Relaxed crystal structures

Ca2MnReO6 (P21/c), relaxed in r2SCAN+rVV10:
{"group": "P2_1/c", "cell": {"a": 5.383, "b": 5.573, "c": 9.332, "beta": 124.48}, "sites": [["Ca", "4e", 0.233, 0.0584, 0.7454], ["Mn", "2a", 0, 0, 0], ["Re", "2d", 0.5, 0, 0.5], ["O", "4e", 0.1567, 0.1909, 0.453], ["O", "4e", 0.2711, 0.7165, 0.4493], ["O", "4e", 0.3498, 0.0303, 0.256]]}

La2MnGaO6 (P21/c), relaxed in r2SCAN+rVV10:
{"group": "P2_1/n", "cell": {"a": 5.452, "b": 5.432, "c": 8.05, "beta": 90.97}, "sites": [["La", "4e", 0.9932, 0.0237, 0.2516], ["Mn", "2b", 0.5, 0, 0], ["Ga", "2c", 0, 0.5, 0], ["O", "4e", 0.0719, 0.4911, 0.2353], ["O", "4e", 0.7166, 0.2744, 0.0383], ["O", "4e", 0.2271, 0.2175, 0.9604]]}

NaMnSi2O6 (C2/c), relaxed in r2SCAN+rVV10:
{"group": "C2/c", "cell": {"a": 9.488, "b": 8.573, "c": 5.346, "beta": 104.9}, "sites": [["Na", "4e", 0, 0.299, 0.25], ["Mn", "4e", 0, 0.9071, 0.25], ["Si", "8f", 0.2945, 0.0891, 0.2472], ["O", "8f", 0.118, 0.0774, 0.1636], ["O", "8f", 0.3613, 0.261, 0.3063], ["O", "8f", 0.3572, 0.0099, 0.0179]]}

NaMnGe2O6 (C2/c), relaxed in r2SCAN+rVV10:
{"group": "C2/c", "cell": {"a": 9.81, "b": 8.645, "c": 5.542, "beta": 103.89}, "sites": [["Na", "4e", 0, 0.307, 0.25], ["Mn", "4e", 0, 0.9126, 0.25], ["Ge", "8f", 0.2911, 0.0944, 0.2415], ["O", "8f", 0.1087, 0.0823, 0.1517], ["O", "8f", 0.3632, 0.2751, 0.3224], ["O", "8f", 0.3644, 0.0224, 0.0034]]}

NaMnGe2O6 (C2/c), relaxed in PBEsol:
{"group": "C2/c", "cell": {"a": 9.871, "b": 8.674, "c": 5.605, "beta": 104.63}, "sites": [["Na", "4e", 0, 0.3041, 0.25], ["Mn", "4e", 0, 0.9125, 0.25], ["Ge", "8f", 0.29, 0.0934, 0.2385], ["O", "8f", 0.1068, 0.0811, 0.1541], ["O", "8f", 0.3608, 0.2773, 0.3056], ["O", "8f", 0.3658, 0.0116, 0.0135]]}

Bi2MnGaO6 (Cm), relaxed in r2SCAN+rVV10:
{"group": "Im", "cell": {"a": 5.284, "b": 5.238, "c": 9.262, "beta": 92.23}, "sites": [["Bi", "2a", 0.55, 0, 0], ["Bi", "2a", 0.5392, 0, 0.4958], ["Mn", "2a", -0.0105, 0, 0.2873], ["Ga", "2a", -0.0078, 0, 0.7752], ["O", "2a", 0.9569, 0, 0.072], ["O", "2a", 0.9629, 0, 0.5771], ["O", "4b", 0.2364, 0.2532, 0.3387], ["O", "4b", 0.7345, 0.2456, 0.3375]]}

Bi2MnFeO6 (Cm), relaxed in r2SCAN+rVV10:
{"group": "Im", "cell": {"a": 5.326, "b": 5.284, "c": 9.217, "beta": 92.22}, "sites": [["Bi", "2a", 0.55, 0, 0], ["Bi", "2a", 0.5314, 0, 0.4921], ["Mn", "2a", 0.9822, 0, 0.2901], ["Fe", "2a", 0.9882, 0, 0.7736], ["O", "2a", 0.948, 0, 0.073], ["O", "2a", 0.9557, 0, 0.5736], ["O", "4b", 0.2269, 0.2502, 0.3393], ["O", "4b", 0.7292, 0.2417, 0.3354]]}

Pb2MnVO6 (P21/m), relaxed in PBEsol:
{"group": "P2_1/m", "cell": {"a": 7.143, "b": 5.474, "c": 7.757, "beta": 103.93}, "sites": [["Pb", "2e", 0.1538, 0.25, 0.435], ["Pb", "2e", 0.1836, 0.25, 0.919], ["Mn", "2e", 0.6811, 0.25, 0.2929], ["V", "2e", 0.6353, 0.25, 0.7637], ["O", "2e", 0.674, 0.25, 0.557], ["O", "2e", 0.8499, 0.25, 0.9215], ["O", "4f", 0.1277, 0.5111, 0.675], ["O", "4f", 0.4927, 0.0064, 0.2051]]}

Pb2MnO2(AsO4) (P21/m), relaxed in r2SCAN+rVV10:
{"group": "P2_1/m", "cell": {"a": 7.096, "b": 5.444, "c": 7.724, "beta": 102.28}, "sites": [["Pb", "2e", 0.1551, 0.25, 0.4313], ["Pb", "2e", 0.1803, 0.25, 0.9183], ["Mn", "2e", 0.6837, 0.25, 0.2952], ["As", "2e", 0.6287, 0.25, 0.7677], ["O", "2e", 0.6681, 0.25, 0.5614], ["O", "2e", 0.835, 0.25, 0.9247], ["O", "4f", 0.1251, 0.5096, 0.6722], ["O", "4f", 0.496, 0.0022, 0.1931]]}

Pb2MnNbO6 (Cm), relaxed in r2SCAN+rVV10:
{"group": "Im", "cell": {"a": 5.537, "b": 5.494, "c": 8.444, "beta": 90.34}, "sites": [["Pb", "2a", 0.525, 0, 0], ["Pb", "2a", 0.5137, 0, 0.5043], ["Mn", "2a", 0.9891, 0, 0.2652], ["Nb", "2a", 0.9928, 0, 0.7687], ["O", "2a", 0.9679, 0, 0.0092], ["O", "2a", 0.9549, 0, 0.5419], ["O", "4b", 0.2214, 0.2484, 0.2851], ["O", "4b", 0.7327, 0.2422, 0.2755]]}

Pb2MnNbO6 (Cm), relaxed in r2SCAN+U:
{"group": "Im", "cell": {"a": 5.551, "b": 5.517, "c": 8.56, "beta": 90.4}, "sites": [["Pb", "2a", 0.525, 0, 0], ["Pb", "2a", 0.5083, 0, 0.4995], ["Mn", "2a", 0.9863, 0, 0.2671], ["Nb", "2a", 0.9902, 0, 0.7729], ["O", "2a", 0.964, 0, 0.0145], ["O", "2a", 0.9557, 0, 0.5521], ["O", "4b", 0.2205, 0.2477, 0.2943], ["O", "4b", 0.7297, 0.2423, 0.2847]]}

Pb2MnNbO6 (P1), relaxed in r2SCAN+rVV10:
{"group": "P1", "cell": {"a": 5.461, "b": 5.47, "c": 5.776, "alpha": 118.58, "beta": 118.67, "gamma": 89.89}, "sites": [["Pb", "1a", 0, 0, 0], ["Pb", "1a", 0.5066, 0.4916, 0.9938], ["Mn", "1a", 0.7601, 0.269, 0.5078], ["Nb", "1a", 0.2609, 0.7693, 0.5113], ["O", "1a", -0.0053, 0.0178, 0.5482], ["O", "1a", 0.0074, 0.5601, 0.0528], ["O", "1a", 0.0525, 0.5013, 0.5359], ["O", "1a", 0.4801, 0.0647, 0.507], ["O", "1a", 0.5309, 0.0257, -0.0152], ["O", "1a", 0.5468, 0.5498, 0.5012]]}

Ba2MnNbO6 (I4/mmm), relaxed in r2SCAN+rVV10:
{"group": "I4/mmm", "cell": {"a": 5.576, "c": 8.545}, "sites": [["Ba", "4d", 0, 0.5, 0.25], ["Mn", "2a", 0, 0, 0], ["Nb", "2b", 0, 0, 0.5], ["O", "4e", 0, 0, 0.27], ["O", "8h", 0.2451, 0.2451, 0]]}

La2YMnO6 (P21/c), relaxed in r2SCAN+rVV10:
{"group": "P2_1/c", "cell": {"a": 8.023, "b": 5.691, "c": 6.053, "beta": 88.1}, "sites": [["La", "4e", 0.2313, 0.9867, 0.0618], ["Mn", "2c", 0, 0.5, 0], ["Y", "2d", 0.5, 0.5, 0], ["O", "4e", 0.0472, 0.7247, 0.3224], ["O", "4e", 0.437, 0.6786, 0.3169], ["O", "4e", 0.2293, 0.1005, 0.4629]]}

La2YMnO6 (P21/c), relaxed in r2SCAN:
{"group": "P2_1/c", "cell": {"a": 8.042, "b": 5.709, "c": 6.086, "beta": 87.93}, "sites": [["La", "4e", 0.2314, 0.9866, 0.0628], ["Mn", "2c", 0, 0.5, 0], ["Y", "2d", 0.5, 0.5, 0], ["O", "4e", 0.0478, 0.7247, 0.3253], ["O", "4e", 0.4367, 0.6791, 0.3167], ["O", "4e", 0.2291, 0.1015, 0.4617]]}

Pb2MnNbO6 (P21/c), relaxed in r2SCAN+rVV10:
{"group": "P2_1/n", "cell": {"a": 5.465, "b": 5.451, "c": 8.503, "beta": 90.55}, "sites": [["Pb", "4e", 1.004, 0.0088, 0.2508], ["Mn", "2b", 0.5, 0, 0], ["Nb", "2c", 0, 0.5, 0], ["O", "4e", 0.0368, 0.4976, 0.233], ["O", "4e", 0.711, 0.2793, 0.0135], ["O", "4e", 0.2207, 0.2111, 0.987]]}
